Relaxed structures from a DFT study of these cases:
- the reaction O-H* + MoCl5 → O-MoCl4* + HCl at a full inhibitor layer of methanesulfonic acid (bound by MeSO3H + OH* → CH3SO3* + H2O; 3.4 per nm²), less one molecule per cell, on amorphous SiO2 with 4.1 OH per nm²
- MoCl5 adsorbed on a full inhibitor layer of methanesulfonic acid (bound by MeSO3H + OH* → CH3SO3* + H2O; 3.4 per nm²), less one molecule per cell, on amorphous SiO2 with 4.1 OH per nm²
- the reaction [CH3O3S]* + MoCl5 → Cl* + [CH3O3S]MoCl4 at a full inhibitor layer of methanesulfonic acid (bound by MeSO3H + OH* → CH3SO3* + H2O; 3.4 per nm²), less one molecule per cell, on amorphous SiO2 with 4.1 OH per nm²
- the reaction O-H* + MoCl5 → O-MoCl4* + HCl at a full inhibitor layer of methanesulfonic acid (bound by MeSO3H + OH* → CH3SO3* + H2O; 3.4 per nm²) on amorphous SiO2 with 4.1 OH per nm²
- the reaction [CH3O3S]* + MoCl5 → Cl* + [CH3O3S]MoCl4 at a full inhibitor layer of methanesulfonic acid (bound by MeSO3H + OH* → CH3SO3* + H2O; 3.4 per nm²) on amorphous SiO2 with 4.1 OH per nm²
- MoCl5 adsorbed on a full inhibitor layer of methanesulfonic acid (bound by MeSO3H + OH* → CH3SO3* + H2O; 3.4 per nm²) on amorphous SiO2 with 4.1 OH per nm²

They can include metastable forms and reference structures, such as a clean host or a free molecule. Learned potentials proposed many of the starting structures, and made any amorphous part.

A slab (C5Cl5H22MoO70S5Si29, net moment 1 μB), relaxed in r2SCAN+rVV10 with the first 34 atoms held:
137
Lattice="12.0481 0 0 -0.1842 12.0409 0 0 0 30" pbc="T T F"
H 6.495 8.504 6
H 1.397 2.37 6.221
H 5.891 4.253 6.189
H 11.44 11.547 6.236
O 0.269 11.591 6.618
O 0.771 2.226 6.933
O 8.161 3.645 7.092
H 10.633 4.226 7.212
Si 6.606 3.958 7.436
Si 6.571 8.685 7.449
Si 0.771 0.764 7.654
O 7.192 10.182 7.744
H 2.94 4.14 7.884
Si 9.444 3.98 8.027
O 5.941 2.668 8.148
O 7.549 7.546 8.092
O 5.076 8.57 8.086
O 2.237 0.405 8.21
O 6.488 5.182 8.481
O 9.145 0.083 8.704
O 11.695 0.874 8.784
O 9.067 5.368 8.81
O 3.884 10.753 8.875
O 9.703 2.679 8.951
Si 7.654 6.183 8.968
Si 7.948 10.878 9.001
Si 3.326 0.06 9.346
Si 10.2 1.178 9.301
Si 4.285 9.267 9.312
O 8.806 9.659 9.647
O 2.968 8.441 9.835
O 6.863 11.426 10.101
O 5.329 9.28 10.562
O 2.308 11.819 10.685
Si 3.005 4.298 9.332
O 2.998 5.893 9.477
O 4.47 1.165 9.657
Si 5.353 2.518 9.654
O 4.375 3.749 9.989
O 1.798 3.597 10.157
O 7.332 6.435 10.526
Si 2.852 7.028 10.585
O 6.545 2.641 10.754
O 10.326 1.102 10.905
Si 9.199 9.481 11.222
O 1.408 6.803 11.305
O 10.671 10.026 11.519
O 11.732 3.28 11.554
O 4.135 7.033 11.591
Si 1.302 3.305 11.675
O 9.03 7.96 11.735
Si 7.102 11.483 11.71
O 9.035 3.176 11.786
Si 10.453 2.367 11.922
Si 4.982 8.402 11.927
Si 7.586 2.459 11.973
Si 7.687 7.08 11.957
Si 2.004 0.283 12.14
O 7.901 0.879 12.075
O 8.176 10.365 12.094
O 1.972 1.922 12.218
O 0.307 11.83 12.307
O 6.432 7.964 12.478
O 1.701 4.575 12.65
O 5.864 11.268 12.734
Si 1.17 6.114 12.756
Si 11.414 10.644 12.817
O 3.996 9.239 12.887
O 7.971 5.928 13.055
O 2.772 11.577 13.211
O 0.246 9.388 13.346
O 10.753 1.828 13.404
O 6.992 2.864 13.431
O 11.701 6.097 13.37
H 5.292 5.244 13.724
O 1.907 7.17 13.762
O 10.353 11.287 13.896
Si 3.359 10.27 13.966
Si 1.134 8.499 14.361
Si 5.893 11.358 14.371
Si 10.214 0.742 14.464
Si 8.471 5.671 14.562
O 9.042 4.164 14.707
C 4.862 5.248 14.725
H 3.838 5.62 14.688
O 6.149 0.845 14.829
O 8.699 1.183 14.77
Si 7.298 1.974 14.768
Si 11.267 6.541 14.879
O 2.292 9.47 14.902
O 7.168 10.478 14.89
O 9.682 6.676 14.964
O 4.533 10.749 14.955
O 1.09 0.066 15.15
H 4.898 4.267 15.195
O 5.635 7.7 15.152
O 0.029 7.854 15.378
H 9.412 3.958 15.585
O 7.238 5.885 15.624
S 5.74 6.396 15.731
O 11.006 0.992 15.893
O 11.789 5.294 15.881
O 8.456 8.802 16.043
O 7.085 2.885 16.12
S 0.363 0.42 16.337
S 7.872 10.083 16.269
H 11.242 10.335 16.561
O 8.724 11.173 16.643
H 5.838 9.214 17.022
O 4.83 2.808 17.087
O 5.376 6.216 17.102
O 0.926 1.373 17.239
O 10.229 4.007 17.231
C 11.776 11.017 17.22
S 11.283 4.975 17.326
S 6.186 2.471 17.398
C 6.533 9.961 17.398
H 0.953 3.418 17.521
H 6.078 10.943 17.511
H 0.652 10.572 17.588
O 6.518 1.13 17.773
O 10.956 6.263 17.932
H 11.133 11.316 18.043
C 0.661 4.312 18.072
H 1.429 5.082 18.07
H 6.589 4.604 18.236
H 6.98 9.641 18.339
H 7.924 3.453 18.623
C 6.848 3.599 18.56
Cl 8.195 6.723 18.788
H 0.371 4.052 19.09
Cl 10.3 9.065 19.373
H 6.372 3.367 19.512
Mo 10.103 6.847 20.004
Cl 9.941 4.569 20.512
Cl 0.292 6.794 20.481
Cl 9.325 7.414 22.018

A slab (C5Cl5H22MoO70S5Si29, net moment 1 μB), relaxed in r2SCAN+rVV10 with the first 34 atoms held:
137
Lattice="12.0481 0 0 -0.1842 12.0409 0 0 0 30" pbc="T T F"
H 6.495 8.504 6
H 1.397 2.37 6.221
H 5.891 4.253 6.189
H 11.44 11.547 6.235
O 0.269 11.591 6.618
O 0.771 2.226 6.933
O 8.161 3.645 7.092
H 10.633 4.226 7.212
Si 6.606 3.958 7.436
Si 6.571 8.685 7.449
Si 0.771 0.764 7.654
O 7.192 10.182 7.744
H 2.94 4.14 7.884
Si 9.444 3.98 8.027
O 5.941 2.668 8.148
O 7.549 7.546 8.092
O 5.076 8.57 8.086
O 2.237 0.405 8.21
O 6.488 5.182 8.481
O 9.145 0.083 8.704
O 11.695 0.874 8.784
O 9.067 5.368 8.81
O 3.884 10.753 8.875
O 9.703 2.679 8.951
Si 7.654 6.183 8.968
Si 7.948 10.878 9.001
Si 3.326 0.06 9.346
Si 10.2 1.178 9.301
Si 4.285 9.267 9.312
O 8.806 9.659 9.647
O 2.968 8.441 9.835
O 6.863 11.426 10.101
O 5.329 9.28 10.562
O 2.308 11.819 10.685
Si 3.009 4.296 9.332
O 3.001 5.891 9.479
O 4.472 1.165 9.658
Si 5.357 2.517 9.656
O 4.381 3.749 9.99
O 1.804 3.585 10.15
O 7.325 6.437 10.526
Si 2.842 7.027 10.585
O 6.555 2.64 10.751
O 10.336 1.106 10.906
Si 9.196 9.481 11.223
O 1.396 6.786 11.297
O 10.668 10.022 11.523
O 11.743 3.284 11.559
O 4.124 7.037 11.596
Si 1.314 3.3 11.672
O 9.021 7.959 11.736
Si 7.105 11.489 11.709
O 9.049 3.176 11.799
Si 10.469 2.365 11.93
Si 4.971 8.407 11.924
Si 7.598 2.458 11.97
Si 7.672 7.09 11.953
Si 2.008 0.279 12.142
O 7.918 0.88 12.069
O 8.169 10.361 12.094
O 1.973 1.915 12.218
O 0.318 11.809 12.318
O 6.42 7.97 12.483
O 1.738 4.567 12.637
O 5.864 11.298 12.736
Si 1.182 6.097 12.757
Si 11.416 10.629 12.825
O 4.003 9.25 12.889
O 7.925 5.946 13.069
O 2.786 11.587 13.212
O 10.782 1.822 13.41
O 6.992 2.86 13.425
O 11.735 6.035 13.413
O 0.223 9.365 13.366
O 1.926 7.175 13.731
H 5.465 5.235 13.788
O 10.358 11.285 13.899
Si 3.363 10.278 13.97
Si 1.14 8.478 14.363
Si 5.897 11.38 14.371
Si 10.239 0.742 14.477
H 3.935 5.729 14.567
Si 8.478 5.726 14.56
O 8.996 4.21 14.724
C 4.931 5.324 14.733
O 8.729 1.212 14.768
Si 7.321 1.989 14.769
O 6.176 0.857 14.86
Si 11.278 6.496 14.915
O 9.693 6.73 14.909
O 2.289 9.471 14.885
O 7.184 10.499 14.872
O 4.542 10.763 14.954
O 1.132 0.049 15.18
O 5.628 7.808 15.18
H 4.888 4.378 15.272
O 0.06 7.808 15.388
H 9.324 4.033 15.633
O 7.26 6.013 15.668
S 5.78 6.5 15.725
O 11.041 0.961 15.909
O 11.651 5.244 15.951
O 7.135 2.916 16.115
O 8.467 8.836 16.053
S 7.916 10.138 16.241
S 0.364 0.306 16.365
H 11.211 10.219 16.356
O 8.8 11.22 16.562
Cl 2.499 6.193 16.813
O 4.887 2.95 17.062
O 5.424 6.33 17.131
H 5.887 9.359 17.063
C 11.743 10.821 17.089
O 9.838 4.287 17.264
O 0.897 1.158 17.379
S 6.224 2.571 17.396
S 11.04 5.08 17.417
C 6.613 10.091 17.403
H 0.621 10.336 17.402
H 6.179 11.085 17.498
H 0.367 3.19 17.639
O 6.502 1.231 17.817
Cl 3.483 9.081 17.806
H 11.101 11.03 17.94
O 10.928 6.369 18.019
C 0.192 4.097 18.215
H 6.808 4.706 18.183
H 1.103 4.673 18.346
H 7.063 9.783 18.345
C 6.944 3.689 18.541
H 7.997 3.438 18.637
Mo 3.684 6.924 18.626
H 11.804 3.848 19.182
Cl 3.757 4.759 19.438
H 6.41 3.54 19.478
Cl 5.534 7.479 19.805
Cl 2.018 7.364 20.057

A slab (C5Cl5H22MoO70S5Si29, net moment 1 μB), relaxed in r2SCAN+rVV10 with the first 34 atoms held:
137
Lattice="12.0481 0 0 -0.1842 12.0409 0 0 0 30" pbc="T T F"
H 6.495 8.504 6
H 1.397 2.37 6.221
H 5.891 4.253 6.189
H 11.44 11.547 6.236
O 0.269 11.591 6.618
O 0.771 2.226 6.933
O 8.161 3.645 7.092
H 10.633 4.226 7.212
Si 6.606 3.958 7.436
Si 6.571 8.685 7.449
Si 0.771 0.764 7.654
O 7.192 10.182 7.744
H 2.94 4.14 7.884
Si 9.444 3.98 8.027
O 5.941 2.668 8.148
O 7.549 7.546 8.092
O 5.076 8.57 8.086
O 2.237 0.405 8.21
O 6.488 5.182 8.481
O 9.145 0.083 8.704
O 11.695 0.874 8.784
O 9.067 5.368 8.81
O 3.884 10.753 8.875
O 9.703 2.679 8.951
Si 7.654 6.183 8.968
Si 7.948 10.878 9.001
Si 3.326 0.06 9.346
Si 10.2 1.178 9.301
Si 4.285 9.267 9.312
O 8.806 9.659 9.647
O 2.968 8.441 9.835
O 6.863 11.426 10.101
O 5.329 9.28 10.562
O 2.308 11.819 10.685
Si 3.005 4.298 9.332
O 2.997 5.893 9.478
O 4.47 1.165 9.657
Si 5.353 2.518 9.654
O 4.375 3.749 9.989
O 1.798 3.596 10.157
O 7.33 6.437 10.525
Si 2.851 7.029 10.585
O 6.543 2.64 10.755
O 10.325 1.102 10.905
Si 9.198 9.48 11.222
O 1.407 6.806 11.305
O 10.67 10.027 11.52
O 11.731 3.28 11.554
O 4.135 7.033 11.592
Si 1.301 3.305 11.674
O 9.029 7.96 11.737
Si 7.102 11.483 11.71
O 9.035 3.177 11.786
Si 10.452 2.367 11.921
Si 4.981 8.402 11.927
Si 7.586 2.458 11.973
Si 7.685 7.079 11.956
Si 2.004 0.284 12.14
O 7.901 0.879 12.076
O 8.175 10.365 12.094
O 1.972 1.923 12.219
O 0.307 11.832 12.306
O 6.432 7.963 12.48
O 1.701 4.576 12.648
O 5.864 11.267 12.735
Si 1.169 6.115 12.755
Si 11.414 10.645 12.817
O 3.995 9.239 12.886
O 7.966 5.923 13.05
O 2.772 11.578 13.212
O 0.249 9.39 13.341
O 10.75 1.829 13.404
O 6.994 2.863 13.434
O 11.699 6.098 13.367
H 5.289 5.24 13.71
O 1.905 7.17 13.764
O 10.356 11.289 13.898
Si 3.359 10.27 13.966
Si 1.133 8.501 14.359
Si 5.894 11.356 14.371
Si 10.216 0.743 14.467
Si 8.465 5.672 14.558
O 9.037 4.167 14.715
C 4.86 5.236 14.711
H 3.832 5.597 14.677
O 6.152 0.842 14.832
O 8.701 1.181 14.776
Si 7.299 1.971 14.769
Si 11.26 6.546 14.873
O 2.292 9.47 14.902
O 7.169 10.475 14.89
O 9.675 6.681 14.952
O 4.534 10.748 14.955
O 1.087 0.063 15.149
H 4.906 4.253 15.176
O 5.613 7.693 15.152
O 0.024 7.858 15.374
H 9.403 3.965 15.596
O 7.229 5.887 15.618
S 5.727 6.386 15.723
O 11.009 1.005 15.893
O 11.775 5.3 15.881
O 8.448 8.786 16.036
O 7.083 2.882 16.122
S 0.38 0.467 16.333
S 7.882 10.075 16.263
O 8.749 11.156 16.626
H 11.271 10.396 16.666
H 5.85 9.221 17.038
O 4.832 2.758 17.095
O 5.36 6.196 17.092
O 0.954 1.464 17.18
O 10.229 4.017 17.25
S 11.267 5.003 17.329
C 11.823 11.1 17.286
S 6.195 2.451 17.401
C 6.553 9.966 17.405
H 6.105 10.951 17.52
H 0.96 3.482 17.558
H 0.71 10.669 17.64
O 6.559 1.118 17.777
O 10.916 6.299 17.905
C 0.652 4.378 18.095
H 1.408 5.161 18.082
H 11.204 11.429 18.116
H 6.546 4.591 18.239
H 7.008 9.647 18.343
H 7.914 3.477 18.619
C 6.834 3.594 18.562
Cl 8.138 6.697 18.737
H 0.362 4.132 19.116
Cl 10.141 9.129 19.258
H 6.369 3.348 19.516
Mo 10.035 6.921 19.948
Cl 0.222 6.97 20.43
Cl 9.956 4.658 20.528
Cl 9.221 7.517 21.943

A slab (C5H22O70S5Si29), relaxed in r2SCAN+rVV10 with the first 34 atoms held:
131
Lattice="12.0481 0 0 -0.1842 12.0409 0 0 0 27.5" pbc="T T F"
H 6.495 8.504 6
H 1.397 2.37 6.221
H 5.891 4.253 6.189
H 11.44 11.547 6.235
O 0.269 11.591 6.618
O 0.771 2.226 6.933
O 8.161 3.645 7.092
H 10.633 4.226 7.212
Si 6.606 3.958 7.436
Si 6.571 8.685 7.449
Si 0.771 0.764 7.654
O 7.192 10.182 7.743
H 2.94 4.14 7.884
Si 9.444 3.98 8.027
O 5.941 2.668 8.148
O 7.549 7.546 8.092
O 5.076 8.57 8.086
O 2.237 0.405 8.21
O 6.488 5.182 8.481
O 9.145 0.083 8.704
O 11.695 0.874 8.784
O 9.067 5.368 8.81
O 3.884 10.753 8.875
O 9.703 2.679 8.951
Si 7.654 6.183 8.968
Si 7.948 10.878 9
Si 3.326 0.06 9.347
Si 10.2 1.178 9.301
Si 4.285 9.267 9.312
O 8.806 9.659 9.647
O 2.968 8.441 9.835
O 6.863 11.426 10.101
O 5.329 9.28 10.562
O 2.308 11.819 10.685
Si 3.006 4.289 9.332
O 3.025 5.886 9.462
O 4.476 1.159 9.658
Si 5.357 2.513 9.656
O 4.375 3.738 9.996
O 1.795 3.585 10.15
O 7.315 6.447 10.518
Si 2.852 7.02 10.567
O 6.549 2.629 10.76
O 10.336 1.102 10.907
Si 9.195 9.48 11.222
O 1.397 6.777 11.252
O 10.665 10.027 11.528
O 11.746 3.268 11.594
O 4.127 7.035 11.586
Si 1.319 3.302 11.681
O 9.024 7.959 11.731
Si 7.101 11.485 11.71
O 9.045 3.171 11.785
Si 10.461 2.357 11.939
Si 7.678 7.083 11.947
Si 4.975 8.4 11.925
Si 7.599 2.452 11.974
Si 2 0.279 12.141
O 7.917 0.872 12.083
O 8.162 10.355 12.096
O 1.985 1.915 12.217
O 0.306 11.821 12.332
O 6.422 7.956 12.488
O 1.755 4.582 12.615
Si 1.199 6.112 12.723
O 5.857 11.294 12.734
Si 11.401 10.638 12.833
O 4.008 9.248 12.891
O 7.965 5.915 13.022
O 2.762 11.573 13.219
O 10.716 1.811 13.428
O 7.011 2.851 13.439
O 11.74 6.064 13.354
O 0.2 9.382 13.402
H 5.333 5.495 13.47
O 1.932 7.222 13.664
O 10.332 11.276 13.906
Si 3.349 10.264 13.969
Si 1.141 8.475 14.355
Si 5.876 11.369 14.368
Si 10.2 0.724 14.494
C 4.954 5.267 14.463
H 3.887 5.481 14.528
Si 8.488 5.699 14.527
H 5.152 4.232 14.729
O 9.067 4.188 14.67
O 8.688 1.17 14.829
Si 7.295 1.972 14.785
O 6.135 0.85 14.858
Si 11.28 6.488 14.862
O 9.698 6.716 14.889
O 2.287 9.461 14.903
O 7.144 10.474 14.884
O 4.517 10.765 14.958
O 5.555 7.681 15.227
O 1.103 0.034 15.254
O 0.669 3.176 15.308
H 9.77 4.065 15.317
O 0.088 7.764 15.388
O 7.249 5.924 15.572
S 5.715 6.322 15.648
O 1.928 5.241 15.806
O 10.971 0.897 15.947
O 11.52 5.215 15.911
O 7.027 2.957 16.074
S 0.824 4.366 16.078
O 8.332 8.74 16.072
S 7.791 10.044 16.278
H 11.142 10.164 16.286
S 0.289 0.25 16.416
H 4.451 2.105 16.692
O 8.673 11.097 16.683
O 5.292 5.948 16.961
H 5.688 9.276 16.954
C 11.645 10.736 17.063
H 4.637 3.813 17.276
C 6.415 9.971 17.368
H 0.509 10.238 17.389
O 0.784 1.053 17.489
C 4.842 2.761 17.47
H 6.021 10.977 17.498
S 6.589 2.545 17.564
O 6.883 1.155 17.748
C 0.735 4.038 17.8
H 10.967 10.912 17.895
H 1.593 3.412 18.037
H 11.869 3.488 18.009
H 0.776 4.99 18.324
H 6.814 9.599 18.312
H 4.452 2.464 18.443
O 7.163 3.519 18.427

A slab (C5Cl5H22MoO70S5Si29, net moment 1 μB), relaxed in r2SCAN+rVV10 with the first 34 atoms held:
137
Lattice="12.0481 0 0 -0.1842 12.0409 0 0 0 30" pbc="T T F"
H 6.495 8.504 6
H 1.397 2.37 6.221
H 5.891 4.253 6.189
H 11.44 11.547 6.235
O 0.269 11.591 6.618
O 0.771 2.226 6.933
O 8.161 3.645 7.092
H 10.633 4.226 7.212
Si 6.606 3.958 7.436
Si 6.571 8.685 7.449
Si 0.771 0.764 7.654
O 7.192 10.182 7.744
H 2.94 4.14 7.884
Si 9.444 3.98 8.027
O 5.941 2.668 8.148
O 7.549 7.546 8.092
O 5.076 8.57 8.086
O 2.237 0.405 8.21
O 6.488 5.182 8.481
O 9.145 0.083 8.704
O 11.695 0.874 8.784
O 9.067 5.368 8.81
O 3.884 10.753 8.875
O 9.703 2.679 8.951
Si 7.654 6.183 8.968
Si 7.948 10.878 9.001
Si 3.326 0.06 9.346
Si 10.2 1.178 9.301
Si 4.285 9.267 9.312
O 8.806 9.659 9.647
O 2.968 8.441 9.835
O 6.863 11.426 10.101
O 5.329 9.28 10.562
O 2.308 11.819 10.685
Si 3.033 4.308 9.32
O 3.108 5.902 9.429
Si 5.352 2.504 9.645
O 4.477 1.152 9.655
O 4.382 3.729 10.004
O 1.8 3.635 10.119
Si 2.846 7.014 10.541
O 7.366 6.372 10.569
O 6.565 2.593 10.719
O 10.31 1.116 10.911
O 1.361 6.744 11.131
Si 9.18 9.455 11.23
O 11.716 3.321 11.473
Si 1.285 3.361 11.635
O 4.089 7.045 11.601
O 10.63 10.049 11.554
Si 7.109 11.474 11.7
O 9.021 3.191 11.776
O 8.984 7.944 11.765
Si 10.459 2.411 11.889
Si 7.586 2.451 11.947
Si 4.938 8.416 11.92
Si 7.66 7.028 12.024
Si 1.956 0.319 12.115
O 7.889 0.869 12.134
O 8.16 10.347 12.099
O 1.935 1.96 12.171
O 0.259 11.866 12.316
O 6.373 7.924 12.49
O 1.675 4.642 12.579
Si 1.13 6.191 12.648
O 5.854 11.184 12.677
O 3.953 9.324 12.815
Si 11.301 10.742 12.86
O 11.661 6.203 13.239
O 2.724 11.648 13.209
O 7.936 5.987 13.275
O 10.765 1.947 13.395
O 6.949 2.904 13.375
H 5.082 5.915 13.51
O 1.852 7.392 13.482
O 0.031 9.511 13.545
Si 3.312 10.314 13.929
O 10.197 11.473 13.858
Si 1.083 8.556 14.327
Si 5.922 11.212 14.301
Si 10.183 0.929 14.491
H 3.912 3.068 14.523
H 4.191 1.29 14.642
C 5.029 5.617 14.553
O 6.433 0.658 14.732
Si 7.201 2.041 14.731
H 5.695 4.787 14.776
H 4.003 5.371 14.832
Si 11.251 6.549 14.792
O 9.71 6.989 14.812
O 8.782 1.713 14.915
Si 8.232 6.359 14.863
O 2.234 9.544 14.854
O 7.095 10.226 14.894
O 4.491 10.846 14.897
C 3.914 2.193 15.17
O 6.955 7.33 15.226
O 4.693 8.119 15.203
O 1.081 0.066 15.255
O 0.77 3.133 15.26
O 1.847 5.349 15.34
O 0.141 7.738 15.374
H 2.923 2.065 15.608
O 11.475 5.125 15.622
S 5.44 6.967 15.597
S 0.851 4.436 15.84
O 10.976 0.995 15.925
O 6.433 2.899 15.904
O 8.27 5.338 16.162
S 7.825 10.301 16.316
H 11.047 10.257 16.275
S 0.274 0.308 16.416
H 9.349 2.689 16.43
O 8.684 9.166 16.376
O 8.417 11.602 16.449
S 4.973 2.492 16.552
O 5.398 6.543 16.955
C 11.55 10.821 17.059
O 4.493 3.684 17.17
O 5.172 1.297 17.307
H 5.92 9.276 17.252
H 5.86 11.077 17.327
C 6.481 10.188 17.443
H 0.38 10.285 17.419
O 0.778 1.111 17.481
Cl 9.725 3.095 17.607
C 1 4.353 17.582
H 2.031 4.046 17.763
Cl 10.443 6.862 17.806
H 10.863 11.031 17.875
H 0.307 3.612 17.967
H 0.809 5.345 17.988
Mo 8.558 5.481 18.067
H 6.926 10.171 18.437
Cl 6.82 4.23 18.807
Cl 7.535 7.312 18.847
Cl 9.647 4.851 20.02

A slab (C5Cl4H21MoO70S5Si29, net moment 1 μB), relaxed in r2SCAN+rVV10 with the first 34 atoms held:
135
Lattice="12.0481 0 0 -0.1842 12.0409 0 0 0 30" pbc="T T F"
H 6.495 8.504 6
H 1.397 2.37 6.221
H 5.891 4.253 6.189
H 11.44 11.547 6.235
O 0.269 11.591 6.618
O 0.771 2.226 6.933
O 8.161 3.645 7.092
H 10.633 4.226 7.212
Si 6.606 3.958 7.436
Si 6.571 8.685 7.449
Si 0.771 0.764 7.654
O 7.192 10.182 7.744
H 2.94 4.14 7.884
Si 9.444 3.98 8.027
O 5.941 2.668 8.148
O 7.549 7.546 8.092
O 5.076 8.57 8.086
O 2.237 0.405 8.21
O 6.488 5.182 8.481
O 9.145 0.083 8.704
O 11.695 0.874 8.784
O 9.067 5.368 8.81
O 3.884 10.753 8.875
O 9.703 2.679 8.951
Si 7.654 6.183 8.968
Si 7.948 10.878 9.001
Si 3.326 0.06 9.346
Si 10.2 1.178 9.301
Si 4.285 9.267 9.312
O 8.806 9.659 9.647
O 2.968 8.441 9.835
O 6.863 11.426 10.101
O 5.329 9.28 10.562
O 2.308 11.819 10.685
Si 3.039 4.304 9.322
O 3.112 5.901 9.426
Si 5.356 2.502 9.642
O 4.476 1.152 9.656
O 4.389 3.729 10.005
O 1.812 3.626 10.126
O 7.345 6.396 10.548
Si 2.855 7.009 10.54
O 6.588 2.59 10.685
O 10.322 1.118 10.911
O 1.379 6.731 11.147
Si 9.188 9.472 11.234
O 11.744 3.307 11.496
Si 1.312 3.349 11.648
O 4.102 7.043 11.597
O 10.624 10.077 11.595
O 8.999 7.95 11.745
Si 7.104 11.476 11.707
O 9.038 3.193 11.753
Si 10.471 2.408 11.902
Si 7.603 2.456 11.919
Si 4.96 8.405 11.92
Si 7.67 7.044 11.988
Si 1.965 0.309 12.122
O 7.889 0.871 12.119
O 8.149 10.341 12.102
O 1.973 1.95 12.182
O 0.263 11.886 12.33
O 6.394 7.927 12.497
O 1.726 4.631 12.586
Si 1.164 6.174 12.665
O 5.866 11.181 12.712
O 4.021 9.248 12.922
Si 11.289 10.788 12.902
O 7.946 5.951 13.178
O 2.735 11.599 13.195
O 6.934 2.931 13.317
O 11.704 6.137 13.275
O 10.746 1.97 13.416
O 1.842 7.412 13.488
O 0.035 9.557 13.586
O 10.2 11.527 13.899
Si 3.329 10.298 13.959
H 4.286 1.638 14.185
H 4.641 6.63 14.205
H 3.775 3.362 14.302
Si 1.07 8.571 14.344
Si 5.925 11.242 14.341
Si 10.14 0.989 14.546
O 6.398 0.704 14.73
Si 7.169 2.098 14.696
H 5.478 5.128 14.746
Si 8.298 6.209 14.748
C 3.842 2.403 14.813
Si 11.291 6.51 14.816
O 9.739 6.898 14.792
O 8.727 1.749 14.893
O 2.258 9.515 14.885
O 4.502 10.822 14.931
O 7.077 10.276 15.007
H 2.849 2.086 15.134
C 4.907 6.003 15.055
O 1.063 0.141 15.247
O 7.138 7.295 15.24
O 0.812 3.174 15.277
O 1.871 5.394 15.36
O 0.127 7.747 15.386
H 4.015 5.708 15.602
O 11.524 5.155 15.734
O 6.262 2.987 15.754
O 8.223 5.001 15.838
S 0.903 4.461 15.886
O 10.981 1.112 15.954
S 5.893 6.972 16.122
S 4.779 2.606 16.292
H 11.036 10.353 16.294
O 8.631 11.614 16.349
S 0.268 0.403 16.417
O 5.218 8.188 16.419
S 7.801 10.446 16.432
O 8.418 9.195 16.717
O 4.305 3.783 16.95
O 4.849 1.374 17.009
C 11.554 10.914 17.07
O 6.351 6.18 17.258
H 6.021 11.726 17.298
H 0.394 10.381 17.41
O 0.806 1.188 17.479
C 1.113 4.357 17.619
H 5.801 9.954 17.55
C 6.501 10.783 17.561
H 2.164 4.104 17.758
Mo 8.236 5.019 17.787
Cl 9.842 6.717 17.811
H 10.884 11.122 17.899
Cl 9.922 3.541 18.047
H 0.474 3.573 18.007
H 0.877 5.33 18.047
H 6.99 10.873 18.531
Cl 6.913 3.332 18.585
Cl 7.74 5.972 19.826
